Relaxed structures: amorphous Sb40Te52S8

A learned potential made each cell by melting and quenching, and DFT then relaxed it at 0 K.

A cell of the glass, with its volume free (8 S, 40 Sb and 52 Te atoms), relaxed in r2SCAN+rVV10:
100
Lattice="15.145 0 0 0 15.145 0 0 0 15.145" pbc="T T T"
Te 13.613 2.503 0.086
Te 12.065 6.084 0.058
Te 11.886 11.458 0.105
Sb 10.998 1.201 0.231
Sb 9.635 9.091 0.959
Te 8.912 14.073 1.03
Sb 1.484 10.553 1.07
Sb 14.718 6.821 1.259
Sb 6.916 11.618 1.341
Sb 5.446 3.149 1.532
Sb 3.537 14.3 1.579
Sb 1.259 2.944 1.754
Te 12.796 14.812 1.947
Te 8.149 6.894 2.241
Te 4.878 9.704 2.224
Sb 10.886 12.68 2.577
Te 10.025 3.132 2.753
S 8.979 10.547 2.823
Te 14.692 11.626 2.787
S 3.256 3.698 3.187
Te 5.822 0.376 3.267
Te 1.659 8.026 3.338
Te 1.369 0.07 3.363
Te 14.413 4.312 3.528
Te 12.385 8.157 3.642
Sb 11.612 1.331 4.071
Sb 6.863 8.654 4.06
Sb 3.911 12.008 4.189
Sb 6.686 12.904 4.163
Sb 6.722 4.642 4.358
Sb 14.716 9.468 4.682
Sb 3.385 1.544 4.771
Te 9.454 14.685 4.762
Sb 1.361 5.528 5.012
Te 5.17 6.734 5.306
Sb 10.726 9.648 5.479
Te 9.338 5.02 5.577
Te 12.413 11.855 5.857
Sb 14.577 0.932 6.143
Te 3.673 10.034 6.204
Sb 12.535 6.034 6.361
Te 7.677 11.283 6.454
Te 5.732 3.088 6.561
Te 3.732 14.007 6.56
Sb 8.417 2.19 6.843
Te 1.4 2.835 6.824
Te 15.081 7.036 6.979
Sb 12.117 2.416 7.075
Sb 1.164 12.602 7.155
Sb 9.801 13.253 7.308
Te 8.562 7.075 7.352
Sb 11.157 8.096 7.907
S 14.924 14.496 8.05
Sb 5.02 11.673 8.177
Te 7.574 14.897 8.384
Te 14.383 10.321 8.585
Te 11.538 0.339 8.827
Te 12.81 4.504 8.79
S 8.716 3.335 9.017
Te 3.89 5.275 9.01
Te 5.75 8.866 9.212
Te 9.155 10.635 9.393
Te 4.755 1.491 9.611
S 1.919 8.248 9.553
Sb 12.852 12.494 9.637
Te 2.5 12.398 9.68
Sb 1.779 1.664 9.835
Sb 9.146 1.326 10.347
Te 1.577 4.44 10.39
Sb 10.487 6.086 10.8
Sb 3.835 7.498 10.845
Sb 1.03 10.178 10.838
Te 14.058 2.148 11.026
Te 6.588 12.66 11.117
Te 13.245 7.032 11.174
Te 11.177 10.902 11.305
Sb 4.931 3.607 11.53
Te 7.187 5.478 11.497
Sb 6.919 9.944 11.609
Te 14.46 12.684 11.922
Te 2.246 0.491 12.392
Te 6.499 1.366 12.425
Te 10.665 3.708 12.408
S 9.719 7.691 12.572
Te 11.299 14.916 12.876
Te 4.211 9.873 13.03
Sb 4.216 12.704 12.954
Sb 14.616 0.272 13.073
Sb 13.389 4.405 13.104
Sb 12.023 8.343 13.374
Sb 9.807 12.642 13.707
Sb 7.771 5.269 14.249
Te 0.126 8.846 14.371
S 7.875 10.158 14.665
Te 1.535 12.985 14.718
Te 7.776 2.395 14.777
Te 4.982 5.324 14.876
S 5.605 13.247 14.911
Te 1.333 5.158 14.957
Te 3.652 1.568 15.123

A cell of the glass, with its volume free (8 S, 40 Sb and 52 Te atoms), relaxed in r2SCAN+rVV10:
100
Lattice="15.122 0 0 0 15.122 0 0 0 15.122" pbc="T T T"
Te 4.467 8.908 0.331
Sb 10.419 10.28 0.254
S 7.877 10.796 0.335
Sb 3.964 6.145 0.386
Te 5.25 1.977 0.509
Sb 0.418 3.162 0.528
Te 14.873 6.04 0.49
Te 13.597 9.451 0.665
Sb 13.895 13.783 0.878
Te 1.317 0.172 0.968
Sb 7.216 8.278 1.397
Te 4.796 12.575 1.49
Sb 9.352 1.631 1.612
Sb 7.722 12.76 1.841
Sb 12.262 5.314 2.009
Te 6.209 5.486 2.03
Te 11.024 12.425 1.984
Te 13.274 2.536 2.207
Te 10.195 7.894 2.317
Te 2.216 3.738 2.692
Te 0.787 12.315 3.133
Te 1.782 8.52 3.289
Sb 14.423 9.882 3.347
Te 9.81 3.964 3.392
Te 6.653 0.804 3.586
Sb 4.364 14.168 3.74
Sb 14.004 14.231 4.168
S 6.144 8.78 4.422
Te 13.524 6.731 4.695
Sb 11.009 9.177 4.725
Te 8.988 11.235 4.747
Sb 0.34 3.337 4.75
Te 10.456 0.258 4.91
Sb 4.68 6.895 4.998
Sb 4.583 2.914 5.306
S 5.693 12.765 5.278
Sb 11.548 2.836 5.363
Te 0.919 0.602 5.531
Sb 0.907 7.351 5.89
Te 6.504 4.92 6.027
Te 13.051 12.389 6.119
Sb 7.126 14.626 6.12
Sb 3.36 10.541 6.257
Te 9.351 7.571 6.443
Sb 7.404 9.612 6.416
Te 0.578 10.156 6.521
Te 2.32 4.126 6.681
Te 9.902 4.076 7.321
Sb 10.887 13.873 7.311
Te 5.061 1.059 7.424
Te 3.933 8.04 7.516
Sb 12.558 6.873 7.906
Te 13.772 3.879 8.117
Sb 15.121 14.054 8.19
Te 3.405 12.473 8.325
Te 12.189 9.717 8.363
S 14.946 7.106 8.608
S 7.338 12.634 8.662
Te 12.689 0.309 8.798
Sb 7.059 3.117 8.839
Te 8.974 0.801 9.108
Sb 14.874 9.545 9.296
Sb 6.1 10.722 9.649
Te 1.543 0.754 9.803
Sb 11.402 3.655 9.779
Te 4.478 4.012 9.841
Te 6.828 6.881 10.091
Sb 0.624 3.511 10.201
Te 8.482 9.248 10.341
Te 11.38 6.403 10.483
Te 10.232 11.989 10.638
Te 14.771 12.413 10.594
Sb 7.967 13.813 10.737
Te 2.771 9.326 10.828
Te 8.328 4.366 11.293
Sb 2.666 12.13 11.251
S 5.603 0.695 11.707
Te 1.194 6.134 11.843
Sb 14.568 0.082 12.058
Te 13.744 3 12.216
Te 5.631 11.859 12.208
Te 13.944 8.999 12.254
Sb 5.283 3.087 12.389
Sb 5.94 8.055 12.617
Te 9.047 1.949 12.795
Sb 13.724 5.977 12.948
Te 2.404 2.894 13.005
S 4.709 5.928 13.174
Te 11.104 12.345 13.211
Sb 1.537 8.732 13.3
Sb 2.085 0.047 13.388
Sb 14.15 11.589 13.948
Te 8.362 7.528 14.015
Sb 5.474 14.716 13.955
S 12.933 15.025 14.105
Te 1.905 11.637 14.18
Sb 11.36 2.305 14.646
Te 10.731 5.115 14.713
Te 8.255 14.387 14.679
Sb 7.697 3.386 15.077

A cell of the glass, with its volume free (8 S, 40 Sb and 52 Te atoms), relaxed in r2SCAN+rVV10:
100
Lattice="15.0449 0 0 0 15.0449 0 0 0 15.0449" pbc="T T T"
Sb 1.203 12.346 0.179
Te 3.778 3.315 0.323
Te 11.859 5.366 0.336
Te 2.356 14.938 0.749
Sb 7.118 1.1 0.788
Te 6.095 8.995 1.038
Te 9.935 1.586 1.062
Te 14.57 2.025 1.065
Sb 1.375 4.317 1.45
Sb 8.701 12.38 1.506
Te 7.142 4.77 1.596
Sb 12.594 10.782 1.633
Te 2.678 10.802 2.145
Te 14.291 13.006 2.171
Sb 12.429 3.492 2.347
Sb 8.342 7.569 2.329
Sb 4.657 13.42 2.546
Te 3.257 6.549 2.869
Te 10.214 14.102 3.208
Te 6.414 0.516 3.425
Te 14.544 8.734 3.45
Sb 4.853 9.148 3.619
Te 9.73 9.886 3.591
Sb 5.514 4.854 3.934
Te 10.512 5.985 3.933
Te 14.178 5.063 3.969
S 2.088 2.845 4.18
Te 6.37 11.632 4.218
Sb 0.809 11.093 4.293
Te 2.851 13.988 4.632
Te 13.862 0.614 4.8
Te 6.735 7.215 5.012
Sb 10.389 1.925 5.127
Sb 1.569 7.067 5.232
Sb 11.672 8.486 5.178
Te 12.5 11.685 5.446
Sb 3.781 1.504 5.463
Te 7.817 3.041 5.646
Sb 9.82 12.542 5.576
Sb 0.195 2.934 5.78
Te 2.673 9.52 6.133
Sb 9.267 5.49 6.494
Sb 4.87 11.955 6.731
Te 11.793 3.942 6.86
Sb 13.298 14.129 7.148
Te 10.175 0.001 7.164
Te 2.982 5.339 7.177
Te 6.473 14.245 7.205
Te 9.981 8.337 7.505
Te 14.13 7.266 7.581
Te 2.143 1.428 7.741
Te 6.646 9.946 7.755
Te 0.932 13.144 7.813
Te 5.372 2.833 8.983
Sb 0.239 10.647 8.96
Sb 8.264 11.906 8.968
Sb 0.191 5.146 9.144
Sb 4.583 0.114 9.24
Te 13.852 1.402 9.203
Sb 4.392 6.803 9.186
Te 12.495 10.893 9.256
Sb 11.324 2.909 9.502
Sb 12.128 8.039 9.516
Te 8.762 4.933 9.7
S 2.563 8.363 9.791
Te 3.893 12.091 9.769
Sb 7.803 2.33 10.265
Sb 13.093 14.078 10.696
Te 12.844 4.946 10.808
S 10.676 14.433 10.75
Te 9.628 10.223 10.975
S 3.707 5.332 11.056
Sb 6.368 12.343 11.137
S 6.244 14.774 11.192
Te 2.117 0.181 11.497
Sb 1.514 6.687 11.483
S 14.143 8.121 11.456
Te 6.173 8.838 11.723
Te 0.66 11.671 11.658
Sb 3.517 9.953 11.988
Te 1.548 2.805 12.242
Sb 6.283 5.72 12.306
Te 9.235 6.404 12.386
S 10.697 2.593 12.465
Sb 13.432 10.205 12.491
Te 6.797 2.907 12.883
Sb 10.494 0.173 13.161
Sb 13.979 2.974 13.318
Sb 8.085 10.346 13.369
Te 13.338 14.773 13.45
Sb 4.117 14.841 13.535
Te 2.723 8.068 13.977
Te 4.297 12.007 13.98
Te 0.166 5.495 14.064
Sb 9.555 3.897 14.272
Te 9.66 8.225 14.602
Te 10.788 12.028 14.644
Sb 4.939 6.056 15.015
Te 14.471 9.449 15.023
S 7.455 13.863 14.966

A cell of the glass, with its volume free (8 S, 40 Sb and 52 Te atoms), relaxed in r2SCAN+rVV10:
100
Lattice="15.1026 0 0 0 15.1026 0 0 0 15.1026" pbc="T T T"
Te 12.661 5.234 0.104
Sb 8.97 6.966 0.212
Te 2.823 8.074 0.289
Sb 8.18 14.383 0.26
Te 2.042 3.703 0.518
Sb 4.246 5.626 0.596
Te 13.583 12.265 0.726
Sb 13.718 2.744 0.82
Sb 7.285 3.534 1.004
Sb 5.652 11.388 1.223
Te 1.415 0.11 1.835
Sb 14.782 9.98 1.917
Te 9.358 1.85 2.051
Te 8.075 10.41 2.487
Te 6.054 13.979 2.547
Te 0.094 6.087 2.691
Te 12.187 9.078 2.715
Te 8.302 6.079 2.821
Sb 14.193 14.056 2.924
Te 10.326 13.382 3.042
Sb 11.464 4.669 3.119
S 13.277 2.9 3.216
Sb 2.116 7.876 3.548
Sb 6.031 8.369 3.525
Te 4.448 1.922 3.572
Te 4.101 5.81 3.577
Te 4.091 10.526 3.993
Sb 1.851 3.08 4.246
Te 0.099 11.83 4.296
Sb 7.985 12.564 4.42
Sb 3.766 14.402 4.383
Sb 12.753 6.951 4.51
Sb 11.034 0.517 4.867
Sb 8.144 3.297 5.037
Sb 12.128 11.508 5.17
Te 0.873 0.594 5.402
Te 10.08 7.595 5.47
Te 10.834 3.658 5.785
Te 8.416 0.524 5.981
S 14.724 4.291 6.13
S 9.686 11.057 6.233
Te 1.389 7.653 6.322
Te 6.525 8.274 6.301
Sb 3.485 3.793 6.479
S 13.258 9.797 6.715
Te 5.524 10.88 6.728
Te 12.372 13.896 6.844
Te 5.028 14.42 6.939
Sb 14.078 2.047 6.979
Te 7.138 4.795 7.155
Te 1.531 12.283 7.557
Sb 1.278 5.174 7.787
Sb 3.017 1.295 7.903
Sb 10.978 8.701 7.869
Sb 9.251 12.77 8.028
Te 12.518 6.323 8.461
Sb 2.995 9.493 8.582
Sb 14.269 11.095 8.685
Sb 6.587 2.071 8.834
Te 7.157 11.174 9.147
Sb 9.642 4.877 9.245
Te 10.916 1.431 9.26
Te 4.25 6.974 9.315
Te 0.368 1.929 9.403
Te 8.493 7.496 9.415
S 4.339 2.348 9.768
Te 0.388 8.783 9.827
Te 11.135 11.712 9.862
Sb 2.378 13.2 10.152
Te 7.303 14.858 10.484
S 7.662 3.603 10.564
Sb 13.122 3.35 10.688
Sb 12.247 14.531 10.782
Te 3.955 10.985 10.93
Sb 12.863 7.053 11.213
Sb 8.993 1.662 11.679
Te 15.04 5.288 11.735
Te 0.031 12.374 11.673
Te 9.624 8.39 11.852
Sb 9.054 11.227 11.86
Te 10.89 5.013 11.96
Sb 3.369 6.83 12.002
Te 5.951 7.919 12.226
S 10.258 14.241 12.248
Te 4.597 4.338 12.61
Te 13.463 1.436 12.742
Sb 1.406 10.098 12.81
Sb 2.239 2.769 12.907
Te 3.38 0.208 13.294
Te 6.688 12.487 13.824
Te 6.899 1.508 13.997
Te 14.079 8.927 14.12
Te 10.769 10.855 14.056
S 8.376 4.798 14.308
Sb 0.979 14.103 14.316
Sb 11.008 13.722 14.574
Te 11.155 1.788 14.871
Sb 0.28 6.422 14.925
Te 6.402 8.218 14.994
Te 2.376 11.757 15.025

A cell of the glass, with its volume free (8 S, 40 Sb and 52 Te atoms), relaxed in r2SCAN+rVV10:
100
Lattice="15.1239 0 0 0 15.1239 0 0 0 15.1239" pbc="T T T"
Te 11.137 1.546 0.136
Sb 2.251 11.685 0.058
Te 14.626 12.228 0.244
Sb 7.231 11.705 0.687
Sb 4.845 0.596 1.007
Te 14.524 7.927 1.016
Te 8.852 4.993 1.282
Te 9.919 9.086 1.449
Sb 2.383 9.205 1.617
Sb 12.118 6.428 1.734
Sb 6.206 7.718 1.858
S 4.826 9.764 2.046
Te 13.353 3.953 2.26
Te 4.675 13.103 2.303
Te 2.64 1.816 2.386
Te 3.966 6.076 2.434
S 8.739 12.735 2.462
Te 12.36 11.477 2.712
Sb 1.375 14.48 2.908
Te 13.858 0.364 3.003
Te 7.735 1.692 3.075
Sb 10.302 0.517 3.307
Te 1.484 10.858 3.916
Sb 9.8 10.994 3.85
Sb 14.102 9.134 4.132
Sb 1.23 5.318 4.2
Te 11.47 7.355 4.311
Sb 6.395 13.822 4.405
Sb 5.345 4.909 4.619
Sb 13.233 13.231 4.854
Sb 14.124 3.649 4.96
Sb 3.994 9.457 4.995
Sb 8.777 3.876 5.121
Te 6.331 11.111 5.303
Te 11.046 2.277 5.415
Te 10.463 13.642 5.507
Te 6.373 7.344 5.642
Te 4.389 0.295 5.741
Te 1.951 14.189 5.744
Te 0.484 7.386 6.029
Te 3.014 4.365 6.148
Te 13.032 10.481 6.505
Sb 13.141 5.863 6.614
Te 6.943 2.44 6.787
Sb 0.54 1.832 7.401
S 3.43 9.918 7.372
Te 9.889 5.097 7.632
Te 8.904 9.549 7.667
S 7.409 13.723 7.998
Te 13.786 14.965 7.966
Sb 3.786 7.564 8.097
Te 0.119 10.92 8.14
Sb 7.706 7.049 8.603
Te 14.192 4.066 8.695
Te 11.186 12.372 8.742
Sb 6.245 11.036 8.76
Sb 5.482 15.073 8.864
Te 10.512 1.289 9.062
Te 5.322 4.455 9.07
Sb 8.203 3.084 9.266
Te 12.551 8.105 9.32
Te 1.43 7.625 9.674
Te 2.007 1.275 9.88
Te 4.022 12.789 9.934
Sb 9.003 13.848 9.984
Sb 10.333 9.91 10.079
Sb 1.762 4.876 10.151
Te 5.477 8.591 10.184
Sb 13.901 11.324 10.615
Sb 11.126 6.049 10.656
Sb 14.683 0.078 10.803
S 9.026 7.367 10.868
Te 6.853 0.998 11.201
Te 7.769 11.369 11.199
S 0.504 12.968 11.317
S 12.484 2.746 11.644
Te 4.409 5.323 11.555
Sb 10.475 1.414 11.981
Te 11.548 13.826 12.285
Te 8.406 4.335 12.446
Te 15.047 9.205 12.356
Sb 5.57 13.27 12.414
Sb 3.968 2.564 12.637
Te 0.258 5.108 12.571
Sb 2.786 10.365 12.688
Te 11.82 6.671 13.397
S 5.106 11.219 13.674
Te 3.216 7.784 13.886
Te 3.341 14.824 13.87
Te 0.147 1.104 13.964
Sb 13.215 3.115 13.957
Sb 9.03 6.581 14.034
Te 5.996 7.744 14.138
Sb 1.728 3.429 14.336
Te 9.611 10.697 14.336
Sb 13.277 9.906 14.474
Te 7.805 14.206 14.55
Sb 8.012 2.79 14.827
Te 5.237 3.569 15.023
Sb 10.682 13.74 14.97

A cell of the glass, with its volume free (8 S, 40 Sb and 52 Te atoms), relaxed in r2SCAN+rVV10:
100
Lattice="15.1075 0 0 0 15.1075 0 0 0 15.1075" pbc="T T T"
Te 7.78 4.824 0.12
Te 9.654 11.94 0.283
Te 3.279 1.406 0.496
Te 14.565 0.846 0.637
Te 3.82 6.011 0.727
Sb 12.473 13.988 0.816
Sb 6.16 1.022 0.949
Sb 1.069 6.893 0.875
Te 6.555 9.203 0.887
Te 9.401 1.105 1.049
Te 0.07 4.217 0.97
Te 13.848 11.526 1.042
Sb 10.092 5.48 1.64
Te 6.098 13.47 2.046
Sb 9.026 9.65 2.205
Sb 3.122 3.773 2.316
Sb 8.918 13.699 2.488
Sb 3.264 9.81 2.61
Te 2.608 12.545 2.665
Te 5.934 3.698 3.26
Te 11.763 2.959 3.48
Sb 14.331 4.113 3.724
Te 12.738 6.822 3.817
Te 8.588 6.924 3.759
S 7.944 11.216 3.903
Te 0.815 9.171 3.96
Te 15.063 1.177 4.114
Sb 5.576 6.41 4.082
Te 3.896 0.547 4.243
Te 8.345 1.124 4.473
Sb 0.196 11.806 4.619
Te 11.585 13.353 4.581
Te 2.448 5.881 4.784
Te 4.963 9.703 4.891
Sb 4.534 12.986 5.081
Sb 11.351 4.983 5.458
Sb 9.564 10.503 5.651
Sb 5.986 1.717 6.016
Sb 1.83 1.169 6.143
Te 13.313 10.374 6.341
Sb 9.825 14.66 6.319
S 5.748 6.31 6.535
Te 2.818 3.825 6.645
Sb 14.121 7.585 6.687
Te 2.156 12.293 6.749
Sb 13.37 14.499 6.71
Sb 2.912 9.435 6.865
S 11.62 1.142 6.954
Te 13.643 4.218 7.072
S 7.796 9.486 7.077
Sb 8.117 6.514 7.211
Te 8.409 3.643 7.385
Te 5.801 14.379 7.503
Sb 8.124 11.863 7.807
Te 11.611 7.484 8.067
Te 4.867 9.968 8.834
Te 10.664 11.249 9.029
Sb 11.744 4.78 9.218
Te 14.479 1.064 9.251
Sb 9.121 1.197 9.288
Te 0.48 8.071 9.264
Te 3.425 1.946 9.486
Sb 6.179 4.077 9.523
Sb 12.592 13.798 9.454
Te 3.396 6.095 9.61
Sb 13.338 9.71 9.662
Sb 1.451 3.984 9.808
Te 7.173 6.727 9.889
Sb 1.706 14.649 9.887
Te 14.855 12.162 9.954
S 7.286 2.074 10.637
S 10.899 2.09 10.743
Te 8.08 13.808 10.651
S 13.537 5.004 10.874
Sb 3.173 9.591 11.141
Te 10.089 6.383 11.473
Te 4.119 12.23 11.526
Sb 9.92 11.89 11.717
Te 7.74 10.132 12.02
Te 5.616 4.167 12.534
Sb 3.461 6.212 12.496
S 4.847 8.321 12.497
Te 12.739 9.657 12.528
Sb 9.389 3.026 12.582
Sb 3.638 1.974 12.728
Te 1.342 3.741 12.718
Te 1.364 14.758 12.668
Sb 14.121 1.356 12.955
Sb 12.472 5.939 12.975
Te 12.342 14.124 13.056
Te 0.544 7.394 13.277
Sb 14.607 11.63 13.385
Sb 9.179 0.216 13.468
Te 6.315 15.058 13.467
Sb 8.228 7.192 13.602
Te 1.845 9.922 14.088
Te 11.71 3.475 14.236
Te 3.68 12.342 14.298
Sb 6.763 11.647 14.432
Te 10.561 7.834 15.077
